Relaxed structures from a DFT study of these cases:
- S in place of one Si atom in the top plane of the Si-terminated C54-TiSi2(111) surface; axes a < b < c
- S in place of one Si atom 0.6 Å below the Si-terminated C54-TiSi2(111) surface; axes a < b < c
- S in place of one Si atom 3.1 Å below the Si-terminated C54-TiSi2(111) surface; axes a < b < c
- S in place of one Si atom 4.4 Å below the Si-terminated C54-TiSi2(111) surface; axes a < b < c

They can include metastable forms, forms that only their symmetry keeps from distorting, and reference structures, such as a clean host or a free molecule. Many lattices were held, and may come from another functional. Learned potentials proposed many of the starting structures, and made any amorphous part.

A slab (1 S, 35 Si and 18 Ti atoms), relaxed in rev-vdW-DF2 with the first 15 atoms held:
54
Lattice="7.6399 0 0 -3.5942 8.9087 0 0 0 24.4" pbc="T T F"
Si 1.923 2.756 5.5
Si -1.822 5.725 5.5
Si 2.073 8.695 5.5
Si 4.988 2.775 6.434
Si 1.243 5.744 6.434
Si -2.502 8.714 6.434
Ti 3.425 0.784 6.756
Ti -0.319 3.754 6.756
Ti 3.576 6.724 6.756
Ti 6.49 0.804 7.689
Ti 2.746 3.773 7.689
Ti -0.999 6.743 7.689
Si 1.183 1.783 8.011
Si 5.079 4.752 8.011
Si 1.334 7.722 8.011
Si 4.259 1.821 8.931
Si 0.511 4.801 8.93
Si 4.41 7.766 8.928
Si -1.104 2.86 9.212
Si 2.791 5.833 9.215
Si -0.955 8.792 9.209
Si 1.946 2.855 10.138
Si 2.103 8.795 10.14
Si -1.807 5.835 10.155
Ti 0.395 0.864 10.503
Ti 4.283 3.828 10.51
Ti 0.533 6.807 10.506
Ti 3.443 0.907 11.391
Ti -0.31 3.882 11.421
Ti 3.588 6.844 11.438
Si 5.789 1.834 11.715
Si 2.033 4.805 11.717
Si -1.699 7.81 11.726
Si 1.226 1.915 12.694
Si 5.137 4.868 12.72
Si 1.387 7.871 12.684
Si 3.501 2.932 12.968
Si -0.234 5.919 13.005
Si 3.681 8.868 12.998
Si -1.03 2.959 13.738
Si 2.833 5.9 13.748
Si -0.861 8.898 13.831
Ti 5.049 0.992 14.266
Ti 1.271 3.931 14.357
Ti -2.491 6.894 14.37
Ti 0.523 0.874 15.199
Ti 4.344 3.931 15.157
Ti 0.445 7.026 15.21
Si 2.829 1.947 15.307
Si -0.966 4.929 15.438
Si 2.812 7.983 15.432
Si 6.484 2.594 16.075
Si 2.685 5.677 16.099
S -1.473 8.087 16.299

A slab (1 S, 35 Si and 18 Ti atoms), relaxed in rev-vdW-DF2 with the first 15 atoms held:
54
Lattice="7.6399 0 0 -3.5942 8.9087 0 0 0 24.4" pbc="T T F"
Si 1.923 2.756 5.5
Si -1.822 5.725 5.5
Si 2.073 8.695 5.5
Si 4.988 2.775 6.434
Si 1.243 5.744 6.434
Si -2.502 8.714 6.434
Ti 3.425 0.784 6.756
Ti -0.319 3.754 6.756
Ti 3.576 6.724 6.756
Ti 6.49 0.804 7.689
Ti 2.746 3.773 7.689
Ti -0.999 6.743 7.689
Si 1.183 1.783 8.011
Si 5.079 4.752 8.011
Si 1.334 7.722 8.011
Si 4.257 1.821 8.928
Si 0.51 4.802 8.929
Si 4.411 7.766 8.927
Si -1.108 2.863 9.212
Si 2.789 5.83 9.21
Si -0.954 8.791 9.221
Si 1.949 2.85 10.139
Si 2.103 8.791 10.136
Si -1.81 5.849 10.154
Ti 0.392 0.868 10.496
Ti 4.281 3.833 10.496
Ti 0.536 6.809 10.504
Ti 3.433 0.895 11.421
Ti -0.308 3.886 11.424
Ti 3.588 6.845 11.426
Si 5.78 1.838 11.699
Si 2.038 4.806 11.703
Si -1.699 7.812 11.77
Si 1.234 1.905 12.698
Si 5.136 4.861 12.7
Si 1.403 7.868 12.683
Si 3.504 2.915 12.965
Si -0.25 5.937 12.987
Si 3.686 8.864 12.989
Si -1.04 2.921 13.717
Si 2.835 5.911 13.718
Si -0.894 8.877 13.95
Ti 5.065 0.976 14.308
Ti 1.263 3.956 14.368
Ti -2.478 6.877 14.377
Ti 0.476 1.032 15.135
Ti 4.37 3.93 15.106
Ti 0.643 6.976 15.139
Si 2.821 1.995 15.364
Si -0.984 5.026 15.478
Si 2.947 8.047 15.508
Si 6.494 2.696 16.096
Si 2.798 5.709 16.063
S -1.173 6.936 16.622

A slab (1 S, 35 Si and 18 Ti atoms), relaxed in rev-vdW-DF2 with the first 15 atoms held:
54
Lattice="7.6399 0 0 -3.5942 8.9087 0 0 0 24.4" pbc="T T F"
Si 1.923 2.756 5.5
Si -1.822 5.725 5.5
Si 2.073 8.695 5.5
Si 4.988 2.775 6.434
Si 1.243 5.744 6.434
Si -2.502 8.714 6.434
Ti 3.425 0.784 6.756
Ti -0.319 3.754 6.756
Ti 3.576 6.724 6.756
Ti 6.49 0.804 7.689
Ti 2.746 3.773 7.689
Ti -0.999 6.743 7.689
Si 1.183 1.783 8.011
Si 5.079 4.752 8.011
Si 1.334 7.722 8.011
Si 4.261 1.832 8.926
Si 0.515 4.803 8.929
Si 4.412 7.767 8.928
Si -1.099 2.86 9.212
Si 2.794 5.831 9.216
Si -0.95 8.798 9.211
Si 1.947 2.852 10.136
Si -1.795 5.829 10.139
Si 2.1 8.786 10.137
Ti 0.388 0.865 10.504
Ti 4.281 3.84 10.507
Ti 0.541 6.805 10.524
Ti 3.439 0.898 11.416
Ti -0.315 3.889 11.425
Ti 3.596 6.835 11.436
Si 5.774 1.848 11.682
Si 2.029 4.812 11.719
Si -1.711 7.778 11.725
Si 1.243 1.93 12.669
Si 5.144 4.909 12.708
Si 1.412 7.85 12.71
Si 7.278 0.025 12.92
Si 3.515 2.929 12.982
Si -0.206 5.91 13.042
Si -1.085 2.924 13.717
Si 2.838 5.848 13.745
Si -0.87 8.875 13.746
Ti 5.035 0.968 14.342
Ti 1.236 3.909 14.327
Ti -2.524 6.945 14.361
Ti 0.438 0.983 15.142
Ti 4.43 3.998 15.114
Ti 0.813 7.035 15.184
Si 2.795 2.131 15.481
Si -0.917 5.235 15.513
S 2.82 8.366 15.803
Si -0.961 2.921 16.074
Si 2.735 5.543 16.084
Si -0.969 8.69 16.096

A slab (1 S, 35 Si and 18 Ti atoms), relaxed in rev-vdW-DF2 with the first 15 atoms held:
54
Lattice="7.6399 0 0 -3.5942 8.9087 0 0 0 24.4" pbc="T T F"
Si 1.923 2.756 5.5
Si -1.822 5.725 5.5
Si 2.073 8.695 5.5
Si 4.988 2.775 6.434
Si 1.243 5.744 6.434
Si -2.502 8.714 6.434
Ti 3.425 0.784 6.756
Ti -0.319 3.754 6.756
Ti 3.576 6.724 6.756
Ti 6.49 0.804 7.689
Ti 2.746 3.773 7.689
Ti -0.999 6.743 7.689
Si 1.183 1.783 8.011
Si 5.079 4.752 8.011
Si 1.334 7.722 8.011
Si 4.266 1.832 8.921
Si 0.522 4.798 8.926
Si 4.412 7.78 8.935
Si -1.098 2.86 9.205
Si 2.8 5.843 9.226
Si -0.951 8.8 9.21
Si 1.941 2.85 10.127
Si -1.789 5.815 10.13
Si 2.07 8.817 10.116
Ti 4.278 3.842 10.501
Ti 0.547 6.793 10.502
Ti 0.378 0.839 10.565
Ti 3.448 0.907 11.416
Ti -0.308 3.867 11.417
Ti 3.597 6.899 11.47
Si 5.755 1.884 11.686
Si 2.041 4.808 11.714
Si -1.629 7.744 11.694
Si 1.327 1.995 12.675
Si 5.115 4.891 12.7
Si 1.301 7.789 12.721
S 3.629 8.888 12.932
Si 3.549 2.939 12.982
Si -0.253 5.857 13.011
Si -1.083 2.996 13.741
Si 2.7 0.004 13.761
Si 2.809 5.897 13.782
Ti 5.043 0.947 14.292
Ti -2.516 6.934 14.279
Ti 1.263 3.931 14.369
Ti 0.439 0.943 15.003
Ti 4.362 3.942 15.148
Ti 0.601 6.952 15.144
Si 2.774 2.029 15.458
Si -0.985 5.055 15.503
Si 2.903 7.989 15.634
Si -1.081 2.681 16.085
Si 2.747 5.643 16.135
Si -1.077 8.6 16.112

A slab (1 S, 35 Si and 18 Ti atoms), relaxed in rev-vdW-DF2 with the first 15 atoms held:
54
Lattice="7.6399 0 0 -3.5942 8.9087 0 0 0 24.4" pbc="T T F"
Si 1.923 2.756 5.5
Si -1.822 5.725 5.5
Si 2.073 8.695 5.5
Si 4.988 2.775 6.434
Si 1.243 5.744 6.434
Si -2.502 8.714 6.434
Ti 3.425 0.784 6.756
Ti -0.319 3.754 6.756
Ti 3.576 6.724 6.756
Ti 6.49 0.804 7.689
Ti 2.746 3.773 7.689
Ti -0.999 6.743 7.689
Si 1.183 1.783 8.011
Si 5.079 4.752 8.011
Si 1.334 7.722 8.011
Si 4.29 1.841 8.935
Si 0.52 4.799 8.898
Si 4.433 7.782 8.92
Si 2.81 5.874 9.128
Si -1.086 2.874 9.223
Si -0.932 8.799 9.218
Si 1.96 2.803 10.079
Si -1.787 5.824 10.151
Si 2.092 8.791 10.154
Ti 0.39 0.859 10.516
Ti 4.239 3.866 10.535
Ti 0.584 6.749 10.548
Ti 3.442 0.929 11.419
Ti -0.23 3.925 11.44
Ti 3.553 6.803 11.422
Si 5.808 1.862 11.719
S 2.068 4.803 11.728
Si -1.714 7.784 11.718
Si 1.269 1.869 12.727
Si 5.151 4.876 12.737
Si 1.402 7.867 12.733
Si 3.564 2.886 13.044
Si -0.298 5.97 13.024
Si 3.661 8.89 12.988
Si 2.712 0.01 13.75
Si -1.025 2.969 13.757
Si 2.883 6.018 13.862
Ti 1.307 3.976 14.248
Ti 5.05 0.98 14.369
Ti -2.421 6.937 14.381
Ti 0.503 1.036 15.146
Ti 4.385 4.029 15.147
Ti 0.663 6.961 15.153
Si 2.803 2.149 15.536
Si -0.908 5.065 15.523
Si 2.987 8.026 15.516
Si 6.502 2.727 16.116
Si -0.92 8.71 16.105
Si 2.754 5.673 16.213
